Relaxed structures: Fm-3m Cu(111) on R-3m KLuS2(10-14)

12 cells of Cu(111) on 2 of KLuS2(10-14), with [01-1] along [1-210]; the film is strained by +3.8% and −2.2% in the plane and −0.2% along its normal. The learned potential PET-MAD placed the film on the substrate, for up to three pairs of terminations. DFT then relaxed up to 6 Å on each side of the interface, with the rest of the substrate held and the rest of the film rigid, and the same atoms of each slab alone.

The interface (Cu72K14Lu14S28), relaxed in r2SCAN+rVV10:
128
Lattice="7.8564 0 0 0 8.5538 0 0 0 43.2" pbc="T T F"
S 1.967 0.157 6.52
S 5.896 0.157 6.52
K 0.007 6.213 6.521
K 3.935 6.213 6.521
Lu 0.001 1.848 6.941
Lu 3.929 1.848 6.941
S 1.968 3.73 6.897
S 5.896 3.73 6.897
S 0.002 1.951 9.517
S 3.93 1.951 9.517
Lu 1.965 3.833 9.583
Lu 5.893 3.833 9.583
K 1.967 8.043 9.576
K 5.895 8.043 9.576
S 0.001 5.646 9.766
S 3.929 5.646 9.766
S 1.964 3.783 12.293
S 5.892 3.783 12.293
K 0 1.338 12.485
K 3.928 1.338 12.485
Lu 0 5.615 12.485
Lu 3.928 5.615 12.485
S 1.964 7.447 12.677
S 5.892 7.447 12.677
S 0 5.587 15.178
S 3.928 5.587 15.178
K 1.964 3.142 15.37
K 5.892 3.142 15.37
Lu 1.964 7.419 15.37
Lu 5.892 7.419 15.37
S 0 0.697 15.562
S 3.928 0.697 15.562
S 1.964 7.391 18.062
S 5.892 7.391 18.062
Lu 0 0.669 18.254
Lu 3.928 0.669 18.254
K 0 4.946 18.254
K 3.928 4.946 18.254
S 1.964 2.501 18.446
S 5.892 2.501 18.446
S 3.928 0.642 20.923
S 7.855 0.637 20.916
Lu 1.958 2.47 21.12
Lu 5.897 2.47 21.12
K 1.968 6.745 21.172
K 5.886 6.744 21.171
S 3.927 4.303 21.329
S 7.855 4.312 21.325
S 1.943 2.396 23.784
S 5.91 2.397 23.787
K 3.927 8.543 23.922
K 7.853 8.535 23.901
Lu 3.925 4.174 23.988
Lu 7.855 4.206 23.996
S 1.974 6.006 24.362
S 5.876 6.005 24.36
Cu 1.274 2.66 26.42
Cu 6.517 2.658 26.402
Cu 2.575 4.829 26.538
Cu 5.219 4.829 26.548
Cu 1.304 6.962 26.526
Cu 6.49 6.963 26.521
Cu 3.897 2.703 26.625
Cu 2.588 0.567 26.729
Cu 5.205 0.567 26.731
Cu 7.824 4.792 26.733
Cu 3.896 6.982 26.69
Cu 7.824 0.55 26.761
Cu 7.822 3.212 28.554
Cu 2.548 3.263 28.582
Cu 5.247 3.261 28.58
Cu 3.896 5.381 28.61
Cu 7.824 7.487 28.585
Cu 1.283 1.137 28.696
Cu 6.51 1.137 28.696
Cu 3.896 1.154 28.697
Cu 1.296 5.406 28.663
Cu 6.498 5.407 28.666
Cu 2.576 7.528 28.659
Cu 5.217 7.526 28.657
Cu 1.262 3.866 30.644
Cu 3.897 3.861 30.635
Cu 6.529 3.866 30.645
Cu 2.586 1.744 30.695
Cu 5.206 1.743 30.695
Cu 7.824 1.74 30.692
Cu 2.6 6.001 30.686
Cu 5.192 6.001 30.686
Cu 7.825 6.006 30.69
Cu 1.265 8.141 30.669
Cu 6.527 8.141 30.668
Cu 3.897 8.151 30.683
Cu 2.587 0.243 32.714
Cu 5.206 0.243 32.714
Cu 7.824 0.243 32.714
Cu 1.277 2.381 32.714
Cu 3.896 2.381 32.714
Cu 6.515 2.381 32.714
Cu 2.587 4.52 32.714
Cu 5.206 4.52 32.714
Cu 7.824 4.52 32.714
Cu 1.277 6.658 32.714
Cu 3.896 6.658 32.714
Cu 6.515 6.658 32.714
Cu 1.278 0.878 34.739
Cu 3.897 0.878 34.739
Cu 6.516 0.878 34.739
Cu 2.587 3.016 34.739
Cu 5.206 3.016 34.739
Cu 7.825 3.016 34.739
Cu 1.278 5.155 34.739
Cu 3.897 5.155 34.739
Cu 6.516 5.155 34.739
Cu 2.587 7.293 34.739
Cu 5.206 7.293 34.739
Cu 7.825 7.293 34.739
Cu 2.589 1.514 36.754
Cu 5.207 1.514 36.754
Cu 7.826 1.514 36.754
Cu 1.279 3.653 36.754
Cu 3.898 3.653 36.754
Cu 6.517 3.653 36.754
Cu 2.589 5.791 36.754
Cu 5.207 5.791 36.754
Cu 7.826 5.791 36.754
Cu 1.279 7.93 36.754
Cu 3.898 7.93 36.754
Cu 6.517 7.93 36.754

The strained slab of Fm-3m Cu(111) alone (Cu72), relaxed in r2SCAN+rVV10:
72
Lattice="7.8564 0 0 0 8.5538 0 0 0 24" pbc="T T F"
Cu 2.586 0.481 6.917
Cu 5.205 0.481 6.917
Cu 7.823 0.481 6.917
Cu 1.276 2.62 6.917
Cu 3.895 2.62 6.917
Cu 6.514 2.62 6.917
Cu 2.586 4.758 6.917
Cu 5.205 4.758 6.917
Cu 7.823 4.758 6.917
Cu 1.276 6.896 6.917
Cu 3.895 6.896 6.917
Cu 6.514 6.896 6.917
Cu 1.276 1.107 8.936
Cu 3.895 1.107 8.936
Cu 6.514 1.107 8.936
Cu 2.586 3.246 8.936
Cu 5.205 3.246 8.936
Cu 7.823 3.246 8.936
Cu 1.276 5.384 8.936
Cu 3.895 5.384 8.936
Cu 6.514 5.384 8.936
Cu 2.586 7.523 8.936
Cu 5.205 7.523 8.936
Cu 7.823 7.523 8.936
Cu 2.586 1.714 10.974
Cu 5.205 1.714 10.974
Cu 7.823 1.714 10.974
Cu 1.276 3.852 10.974
Cu 3.895 3.852 10.974
Cu 6.514 3.852 10.974
Cu 2.586 5.991 10.974
Cu 5.205 5.991 10.974
Cu 7.823 5.991 10.974
Cu 1.276 8.129 10.974
Cu 3.895 8.129 10.974
Cu 6.514 8.129 10.974
Cu 2.586 0.24 13.009
Cu 5.205 0.24 13.009
Cu 7.824 0.24 13.009
Cu 1.277 2.379 13.009
Cu 3.895 2.379 13.009
Cu 6.514 2.379 13.009
Cu 2.586 4.517 13.009
Cu 5.205 4.517 13.009
Cu 7.824 4.517 13.009
Cu 1.277 6.656 13.009
Cu 3.895 6.656 13.009
Cu 6.514 6.656 13.009
Cu 1.277 0.875 15.034
Cu 3.896 0.875 15.034
Cu 6.515 0.875 15.034
Cu 2.587 3.014 15.034
Cu 5.205 3.014 15.034
Cu 7.824 3.014 15.034
Cu 1.277 5.152 15.034
Cu 3.896 5.152 15.034
Cu 6.515 5.152 15.034
Cu 2.587 7.291 15.034
Cu 5.205 7.291 15.034
Cu 7.824 7.291 15.034
Cu 2.588 1.512 17.048
Cu 5.207 1.512 17.048
Cu 7.825 1.512 17.048
Cu 1.278 3.65 17.048
Cu 3.897 3.65 17.048
Cu 6.516 3.65 17.048
Cu 2.588 5.789 17.048
Cu 5.207 5.789 17.048
Cu 7.825 5.789 17.048
Cu 1.278 7.927 17.048
Cu 3.897 7.927 17.048
Cu 6.516 7.927 17.048
